Relaxed structures: Cmcm SrSn(001) on Fm-3m Rb2S(111)

5 cells of SrSn(001) on 6 of Rb2S(111), with [310] along [1-21]; the film is strained by +4.2% and −2.9% in the plane and +0.0% along its normal. The learned potential PET-MAD placed the film on the substrate, for up to three pairs of terminations. DFT then relaxed up to 6 Å on each side of the interface, with the rest of the substrate held and the rest of the film rigid, and the same atoms of each slab alone.

The interface (60 Rb, 30 S, 30 Sn and 30 Sr atoms), relaxed in r2SCAN+rVV10:
150
Lattice="0 9.4512 0 -16.3699 0 0 0 0 48" pbc="T T F"
Rb -13.641 1.582 7.052
Rb -8.185 1.582 7.052
Rb -2.728 1.582 7.052
Rb -10.913 6.307 7.052
Rb -5.457 6.307 7.052
Rb 0 6.307 7.052
S -16.368 3.163 8.217
S -10.912 3.163 8.217
S -5.455 3.163 8.217
S -13.64 7.889 8.217
S -8.183 7.889 8.217
S -2.727 7.889 8.217
Rb -10.912 0.004 9.375
Rb -5.455 0.004 9.375
Rb 0.002 0.004 9.375
Rb -13.64 4.73 9.375
Rb -8.183 4.73 9.375
Rb -2.727 4.73 9.375
Rb -10.913 3.15 11.598
Rb -5.457 3.15 11.598
Rb 0 3.15 11.598
Rb -13.642 7.876 11.598
Rb -8.185 7.876 11.598
Rb -2.728 7.876 11.598
S -10.913 0 12.711
S -5.457 0 12.711
S 0 0 12.711
S -13.642 4.726 12.711
S -8.185 4.726 12.711
S -2.728 4.726 12.711
Rb -13.642 1.575 13.825
Rb -8.185 1.575 13.825
Rb -2.728 1.575 13.825
Rb -10.913 6.301 13.825
Rb -5.457 6.301 13.825
Rb 0 6.301 13.825
Rb -10.913 0 16.053
Rb -5.457 0 16.053
Rb 0 0 16.053
Rb -13.642 4.726 16.053
Rb -8.185 4.726 16.053
Rb -2.728 4.726 16.053
S -13.642 1.575 17.167
S -8.185 1.575 17.167
S -2.728 1.575 17.167
S -10.913 6.301 17.167
S -5.457 6.301 17.167
S 0 6.301 17.167
Rb -10.913 3.15 18.281
Rb -5.457 3.15 18.281
Rb 0 3.15 18.281
Rb -13.642 7.876 18.281
Rb -8.185 7.876 18.281
Rb -2.728 7.876 18.281
Rb -13.642 1.575 20.508
Rb -8.185 1.575 20.508
Rb -2.728 1.575 20.508
Rb -10.913 6.301 20.508
Rb -5.457 6.301 20.508
Rb 0 6.301 20.508
S -10.913 3.15 21.622
S -5.457 3.15 21.622
S 0 3.15 21.622
S -13.642 7.876 21.622
S -8.185 7.876 21.622
S -2.728 7.876 21.622
Rb -16.363 0.009 22.321
Rb -13.599 4.641 22.692
Rb -10.882 9.439 22.74
Rb -5.49 0.061 22.82
Rb -8.222 4.69 22.829
Rb -2.753 4.785 22.778
Rb -0.005 3.17 24.768
Rb -13.528 7.798 24.753
Rb -2.73 8.184 24.951
Rb -11.068 2.798 25.269
Rb -5.381 3.354 25.309
Rb -8.23 7.809 25.27
S -16.283 0.131 25.388
S -13.745 4.37 26.013
Rb -16.174 6.533 26.139
S -8.254 4.648 26.216
S -2.567 5.125 26.21
S -11.057 9.09 26.226
S -5.323 0.266 26.265
Rb -2.372 1.931 26.882
Rb -5.443 6.541 27.019
Rb -8.284 1.468 27.137
Rb -11.127 5.892 27.16
Rb -14.107 0.673 27.459
Sr -14.152 3.882 28.813
Sr -1.962 6.022 29.081
Sr -4.941 0.608 29.213
Sr -8.041 4.752 29.207
Sr -11.052 8.971 29.16
Sn -14.955 6.984 29.449
Sn -1.098 9.309 29.396
Sn -10.985 2.868 29.54
Sn -4.645 4.012 29.492
Sn -7.78 8.16 29.538
Sr -2.233 2.826 31.639
Sn -12.413 1.565 31.731
Sn -15.712 5.236 31.677
Sr -5.516 6.699 31.723
Sr -8.768 1.229 31.769
Sr -12.05 5.138 31.824
Sn -9.19 7.106 31.808
Sn -2.675 8.813 31.771
Sn -5.976 3.197 31.887
Sr -15.278 8.971 31.964
Sr -14.662 2.919 34.037
Sr -1.601 6.544 34.031
Sn -1.264 0.66 34.091
Sr -4.864 0.854 34.057
Sn -11.05 2.609 34.093
Sn -4.483 4.391 34.083
Sr -8.157 4.714 34.09
Sn -14.349 6.386 34.075
Sn -7.762 8.235 34.09
Sr -11.382 8.562 34.069
Sr -8.805 1.172 36.38
Sn -12.496 1.393 36.38
Sr -2.258 3.062 36.38
Sn -5.948 3.283 36.38
Sr -12.079 4.952 36.38
Sn -15.77 5.173 36.38
Sr -5.531 6.843 36.38
Sn -9.222 7.063 36.38
Sr -15.354 8.733 36.38
Sn -2.674 8.954 36.38
Sn -1.255 0.664 38.681
Sr -4.904 0.914 38.704
Sn -11.077 2.554 38.681
Sr -14.726 2.804 38.704
Sn -4.529 4.445 38.681
Sr -8.178 4.694 38.704
Sn -14.351 6.335 38.681
Sr -1.63 6.584 38.704
Sn -7.803 8.225 38.681
Sr -11.452 8.475 38.704
Sr -8.847 1.142 41
Sn -12.414 1.441 41.016
Sr -2.299 3.032 41
Sn -5.866 3.331 41.016
Sr -12.121 4.922 41
Sn -15.688 5.221 41.016
Sr -5.573 6.813 41
Sn -9.14 7.111 41.016
Sr -15.395 8.703 41
Sn -2.592 9.002 41.016

The strained slab of Cmcm SrSn(001) alone (30 Sn and 30 Sr atoms), relaxed in r2SCAN+rVV10:
60
Lattice="0 9.4512 0 -16.3699 0 0 0 0 25.6" pbc="T T F"
Sn -1.304 0.623 6.999
Sr -4.834 0.945 6.965
Sn -11.126 2.513 6.999
Sr -14.655 2.836 6.965
Sn -4.578 4.403 6.999
Sr -8.108 4.725 6.965
Sn -14.399 6.294 6.999
Sr -1.559 6.616 6.965
Sn -7.852 8.184 6.999
Sr -11.383 8.506 6.965
Sr -8.8 1.173 9.29
Sn -12.451 1.418 9.34
Sr -2.252 3.064 9.29
Sn -5.903 3.308 9.34
Sr -12.074 4.954 9.29
Sn -15.725 5.199 9.34
Sr -5.526 6.845 9.29
Sn -9.177 7.089 9.34
Sr -15.348 8.735 9.29
Sn -2.629 8.979 9.34
Sn -1.234 0.666 11.645
Sr -4.873 0.924 11.626
Sn -11.055 2.556 11.645
Sr -14.695 2.814 11.626
Sn -4.507 4.446 11.645
Sr -8.147 4.704 11.626
Sn -14.329 6.336 11.645
Sr -1.599 6.594 11.625
Sn -7.781 8.226 11.645
Sr -11.421 8.485 11.626
Sr -8.823 1.147 13.927
Sn -12.513 1.368 13.928
Sr -2.275 3.038 13.927
Sn -5.965 3.259 13.928
Sr -12.097 4.928 13.927
Sn -15.787 5.149 13.928
Sr -5.549 6.818 13.927
Sn -9.239 7.039 13.928
Sr -15.371 8.708 13.927
Sn -2.691 8.929 13.928
Sn -1.273 0.64 16.229
Sn -11.095 2.53 16.229
Sn -4.547 4.42 16.229
Sn -14.369 6.31 16.229
Sn -7.821 8.201 16.229
Sr -4.922 0.889 16.251
Sr -14.744 2.779 16.251
Sr -8.196 4.67 16.251
Sr -1.648 6.56 16.251
Sr -11.47 8.45 16.251
Sr -8.865 1.117 18.547
Sr -2.317 3.007 18.547
Sr -12.139 4.898 18.547
Sr -5.591 6.788 18.547
Sr -15.413 8.678 18.547
Sn -12.432 1.416 18.563
Sn -5.884 3.306 18.563
Sn -15.706 5.197 18.563
Sn -9.158 7.087 18.563
Sn -2.61 8.977 18.563
